Relaxed structures: R-3m TlErS2(0001) on Fd-3m Si(110)

10 cells of TlErS2(0001) on 6 of Si(110), with [1-100] along [1-1-2]; the film is strained by −2.7% and −4.6% in the plane and +2.9% along its normal. The learned potential PET-MAD placed the film on the substrate, for up to three pairs of terminations. DFT then relaxed up to 6 Å on each side of the interface, with the rest of the substrate held and the rest of the film rigid, and the same atoms of each slab alone.

The interface (30 Er, 12 H, 60 S, 144 Si and 30 Tl atoms), relaxed in r2SCAN+rVV10:
276
Lattice="3.8403 5.431 0 -15.3612 10.862 0 0 0 60.48" pbc="T T F"
H 0.008 2.223 7.069
H -5.749 4.58 7.069
H -1.909 4.58 7.069
H 1.932 4.58 7.069
H -7.672 7.654 7.069
H -3.832 7.654 7.069
H 0.008 7.654 7.069
H -13.43 10.011 7.069
H -9.589 10.011 7.069
H -5.749 10.011 7.069
H -11.513 13.085 7.069
H -7.672 13.085 7.069
Si 0.008 1.355 8.286
Si -5.753 5.451 8.285
Si -1.913 5.451 8.285
Si 1.927 5.451 8.285
Si -7.672 6.786 8.286
Si -3.832 6.786 8.286
Si 0.008 6.786 8.286
Si -13.434 10.882 8.285
Si -9.593 10.882 8.285
Si -5.753 10.882 8.285
Si -11.513 12.217 8.286
Si -7.672 12.217 8.286
Si -3.834 2.723 10.185
Si 0.006 2.723 10.185
Si -5.754 4.077 10.184
Si -1.914 4.077 10.184
Si 1.927 4.077 10.184
Si -11.515 8.154 10.185
Si -7.675 8.154 10.185
Si -3.834 8.154 10.185
Si -13.434 9.508 10.184
Si -9.594 9.508 10.184
Si -5.754 9.508 10.184
Si -11.515 13.585 10.185
Si 0.004 1.359 12.098
Si -5.758 5.435 12.099
Si -1.918 5.435 12.099
Si 1.922 5.435 12.099
Si -7.677 6.79 12.098
Si -3.836 6.79 12.098
Si 0.004 6.79 12.098
Si -13.439 10.866 12.099
Si -9.598 10.866 12.099
Si -5.758 10.866 12.099
Si -11.517 12.221 12.098
Si -7.677 12.221 12.098
Si -3.84 2.716 14.012
Si 0 2.716 14.012
Si -5.76 4.073 14.012
Si -1.92 4.073 14.012
Si 1.92 4.073 14.012
Si -11.521 8.147 14.012
Si -7.681 8.146 14.012
Si -3.84 8.146 14.012
Si -13.441 9.504 14.012
Si -9.601 9.504 14.012
Si -5.76 9.504 14.012
Si -11.521 13.578 14.012
Si 0 1.358 15.932
Si -5.76 5.431 15.932
Si -1.92 5.431 15.932
Si 1.92 5.431 15.932
Si -7.681 6.789 15.932
Si -3.84 6.789 15.932
Si 0 6.789 15.932
Si -13.441 10.862 15.932
Si -9.601 10.862 15.932
Si -5.76 10.862 15.932
Si -11.521 12.22 15.932
Si -7.681 12.22 15.932
Si -3.84 2.715 17.853
Si 0 2.716 17.853
Si -5.76 4.073 17.853
Si -1.92 4.073 17.853
Si 1.92 4.073 17.853
Si -11.521 8.146 17.853
Si -7.681 8.146 17.853
Si -3.84 8.146 17.853
Si -13.441 9.504 17.853
Si -9.601 9.504 17.853
Si -5.76 9.504 17.853
Si -11.521 13.578 17.853
Si 0 1.358 19.773
Si -5.76 5.431 19.773
Si -1.92 5.431 19.773
Si 1.92 5.431 19.773
Si -7.681 6.789 19.773
Si -3.84 6.789 19.773
Si 0 6.789 19.773
Si -13.441 10.862 19.773
Si -9.601 10.862 19.773
Si -5.76 10.862 19.773
Si -11.521 12.22 19.773
Si -7.681 12.22 19.773
Si -3.84 2.715 21.693
Si 0 2.716 21.693
Si -5.76 4.073 21.693
Si -1.92 4.073 21.693
Si 1.92 4.073 21.693
Si -11.521 8.146 21.693
Si -7.681 8.146 21.693
Si -3.84 8.146 21.693
Si -13.441 9.504 21.693
Si -9.601 9.504 21.693
Si -5.76 9.504 21.693
Si -11.521 13.578 21.693
Si 0 1.358 23.613
Si -5.76 5.431 23.613
Si -1.92 5.431 23.613
Si 1.92 5.431 23.613
Si -7.681 6.789 23.613
Si -3.84 6.789 23.613
Si 0 6.789 23.613
Si -13.441 10.862 23.613
Si -9.601 10.862 23.613
Si -5.76 10.862 23.613
Si -11.521 12.22 23.613
Si -7.681 12.22 23.613
Si -3.858 2.736 25.52
Si 0.022 2.727 25.525
Si -1.906 4.053 25.521
Si 1.937 4.091 25.534
Si -3.863 8.13 25.532
Si -7.697 8.161 25.53
Si -1.947 9.491 25.523
Si -9.593 14.921 25.535
Si -9.617 9.527 25.573
Si -5.771 9.511 25.553
Si -11.518 13.569 25.557
Si -7.673 13.555 25.574
Si -1.885 5.391 27.449
Si 1.919 5.54 27.396
Si -3.85 6.67 27.389
Si -7.668 6.808 27.449
Si -0.036 6.839 27.45
Si 0.022 1.423 27.472
Si -5.795 5.361 27.47
Si -13.46 10.846 27.457
Si -5.743 10.826 27.521
Si -9.624 10.859 27.546
Si -7.669 12.219 27.544
Si -11.547 12.258 27.53
Si 1.86 4.218 29.305
Si -3.789 8.035 29.262
Si -3.857 2.757 29.397
Si -1.922 4.031 29.381
Si -7.645 8.151 29.402
Si -9.641 14.912 29.399
Si 0.06 2.745 29.46
Si -5.651 9.427 29.474
Si -9.576 9.473 29.503
Si -1.992 9.496 29.475
Si -7.717 13.582 29.52
Si -11.645 13.665 29.479
Tl -7.744 5.761 30.725
Tl -13.432 11.909 30.737
Tl -3.095 6.002 31.021
Tl 1.121 6.241 30.994
Tl -8.632 11.503 31.064
S -4.381 4.477 32.922
S -0.945 6.034 32.918
S -1.38 2.172 32.958
S 2.076 3.848 33.027
S -4.028 8.235 33.002
S -10.566 8.744 33.047
S -7.111 10.397 33.006
S -10.179 12.531 33.002
S -7.47 6.582 33.133
S -13.64 10.904 33.102
Er 0.832 2.071 34.539
Er -2.237 4.208 34.492
Er -1.842 8.084 34.461
Er -8.426 8.614 34.542
Er -11.112 14.522 34.525
Er 1.235 5.829 34.581
Er -5.248 6.444 34.555
Er -4.922 10.192 34.569
Er -11.422 10.713 34.553
Er -7.974 12.418 34.576
S -3.042 6.249 36.025
S 0.327 7.883 36.035
S -0.094 4.053 36.072
S 3.397 5.681 36.087
S -6.206 8.408 36.086
S -2.7 10.035 36.063
S -9.259 10.597 36.123
S -5.796 12.203 36.113
S -12.352 12.744 36.08
S -8.923 14.394 36.097
Tl -1.312 2.279 38.359
Tl 2.144 3.908 38.359
Tl -4.384 4.451 38.359
Tl -0.928 6.08 38.359
Tl -7.457 6.623 38.359
Tl -4 8.253 38.359
Tl -10.529 8.796 38.359
Tl -7.073 10.425 38.359
Tl -13.601 10.968 38.359
Tl -10.145 12.598 38.359
S 0.856 2.084 40.66
S -2.216 4.256 40.66
S 1.24 5.886 40.66
S -5.288 6.429 40.66
S -1.832 8.058 40.66
S -8.36 8.601 40.66
S -4.904 10.23 40.66
S -11.432 10.774 40.66
S -7.976 12.403 40.66
S -11.049 14.575 40.66
Er -0.034 4.085 42.2
Er 3.423 5.714 42.2
Er -3.106 6.258 42.2
Er 0.35 7.887 42.2
Er -6.178 8.43 42.2
Er -2.722 10.059 42.2
Er -9.25 10.602 42.2
Er -5.794 12.232 42.2
Er -12.323 12.775 42.2
Er -8.866 14.404 42.2
S -1.309 2.284 43.744
S 2.147 3.913 43.744
S -4.381 4.456 43.744
S -0.925 6.085 43.744
S -7.454 6.628 43.744
S -3.997 8.258 43.744
S -10.526 8.801 43.744
S -7.069 10.43 43.744
S -13.598 10.973 43.744
S -10.142 12.602 43.744
Tl 0.864 2.098 46.042
Tl -2.208 4.27 46.042
Tl 1.248 5.899 46.042
Tl -5.28 6.442 46.042
Tl -1.824 8.072 46.042
Tl -8.353 8.615 46.042
Tl -4.896 10.244 46.042
Tl -11.425 10.787 46.042
Tl -7.969 12.416 46.042
Tl -11.041 14.589 46.042
S -0.388 0.328 48.322
S -3.461 2.5 48.322
S -0.034 4.088 48.313
S -6.533 4.673 48.322
S -3.106 6.261 48.313
S -9.605 6.845 48.322
S -6.178 8.433 48.313
S -12.677 9.017 48.322
S -9.251 10.606 48.313
S -12.323 12.778 48.313
Er -1.3 2.296 49.918
Er 2.173 3.95 49.872
Er -4.372 4.469 49.918
Er -0.899 6.122 49.872
Er -7.444 6.641 49.918
Er -3.971 8.294 49.872
Er -10.517 8.814 49.918
Er -7.044 10.467 49.872
Er -13.589 10.986 49.918
Er -10.116 12.639 49.872
S 1.269 5.934 51.446
S -1.803 8.106 51.446
S -4.876 10.279 51.446
S -7.948 12.451 51.446
S -11.02 14.623 51.446
S 0.902 2.155 51.492
S -2.17 4.327 51.492
S -5.242 6.5 51.492
S -8.314 8.672 51.492
S -11.387 10.844 51.492
Tl 0.063 4.225 53.381
Tl -3.009 6.397 53.381
Tl -6.082 8.57 53.381
Tl -9.154 10.742 53.381
Tl -12.226 12.914 53.381

The strained slab of R-3m TlErS2(0001) alone (30 Er, 60 S and 30 Tl atoms), relaxed in r2SCAN+rVV10:
120
Lattice="3.8403 5.431 0 -15.3612 10.862 0 0 0 35.84" pbc="T T F"
Tl 1.296 5.974 6.78
Tl -3.165 6.176 6.849
Tl -4.841 10.314 6.781
Tl -9.248 10.444 6.843
Tl -12.474 12.725 6.844
S 2.087 3.894 8.746
S -4.411 4.413 8.724
S -0.928 6.031 8.737
S -4.047 8.236 8.737
S -10.55 8.755 8.74
S -7.066 10.367 8.745
S -13.633 10.934 8.741
S -10.182 12.545 8.701
S -1.369 2.195 8.777
S -7.516 6.542 8.777
Er -1.835 8.055 10.249
Er 0.829 2.051 10.266
Er -2.239 4.225 10.252
Er -5.312 6.398 10.253
Er -8.384 8.566 10.265
Er -11.451 10.749 10.27
Er -7.985 12.399 10.25
Er -11.052 14.567 10.25
Er 1.225 5.872 10.39
Er -4.915 10.213 10.39
S -0.07 4.045 11.839
S 3.426 5.677 11.842
S -3.11 6.254 11.779
S 0.32 7.886 11.841
S -6.205 8.383 11.839
S -2.714 10.031 11.841
S -9.247 10.595 11.797
S -5.832 12.224 11.842
S -12.332 12.777 11.797
S -8.886 14.377 11.805
Tl -1.312 2.279 14.113
Tl 2.144 3.908 14.113
Tl -4.384 4.451 14.113
Tl -0.928 6.081 14.113
Tl -7.456 6.624 14.113
Tl -4 8.253 14.113
Tl -10.528 8.796 14.113
Tl -7.072 10.425 14.113
Tl -13.601 10.969 14.113
Tl -10.145 12.598 14.113
S 0.857 2.084 16.414
S -2.215 4.257 16.414
S 1.241 5.886 16.414
S -5.288 6.429 16.414
S -1.831 8.058 16.414
S -8.36 8.601 16.414
S -4.904 10.231 16.414
S -11.432 10.774 16.414
S -7.976 12.403 16.414
S -11.048 14.576 16.414
Er -0.033 4.085 17.954
Er 3.423 5.715 17.954
Er -3.106 6.258 17.954
Er 0.351 7.887 17.954
Er -6.178 8.43 17.954
Er -2.721 10.06 17.954
Er -9.25 10.603 17.954
Er -5.794 12.232 17.954
Er -12.322 12.775 17.954
Er -8.866 14.404 17.954
S -1.309 2.284 19.498
S 2.148 3.913 19.498
S -4.381 4.456 19.498
S -0.925 6.086 19.498
S -7.453 6.629 19.498
S -3.997 8.258 19.498
S -10.525 8.801 19.498
S -7.069 10.43 19.498
S -13.598 10.973 19.498
S -10.141 12.603 19.498
Tl 0.864 2.098 21.796
Tl -2.208 4.27 21.796
Tl 1.248 5.9 21.796
Tl -5.28 6.443 21.796
Tl -1.824 8.072 21.796
Tl -8.352 8.615 21.796
Tl -4.896 10.245 21.796
Tl -11.425 10.788 21.796
Tl -7.968 12.417 21.796
Tl -11.04 14.589 21.796
S -0.388 0.328 24.076
S -3.46 2.501 24.076
S -0.034 4.089 24.067
S -6.532 4.673 24.076
S -3.106 6.261 24.067
S -9.605 6.845 24.076
S -6.178 8.434 24.067
S -12.677 9.018 24.076
S -9.25 10.606 24.067
S -12.322 12.778 24.067
Er 2.173 3.95 25.626
Er -0.899 6.122 25.626
Er -3.971 8.295 25.626
Er -7.043 10.467 25.626
Er -10.116 12.639 25.626
Er -1.299 2.297 25.672
Er -4.372 4.469 25.672
Er -7.444 6.642 25.672
Er -10.516 8.814 25.672
Er -13.588 10.986 25.672
S 0.903 2.155 27.246
S -2.169 4.327 27.246
S 1.269 5.934 27.2
S -5.242 6.5 27.246
S -1.803 8.107 27.2
S -8.314 8.672 27.246
S -4.875 10.279 27.2
S -11.386 10.845 27.246
S -7.947 12.451 27.2
S -11.02 14.624 27.2
Tl 0.063 4.225 29.135
Tl -3.009 6.398 29.135
Tl -6.081 8.57 29.135
Tl -9.154 10.742 29.135
Tl -12.226 12.915 29.135
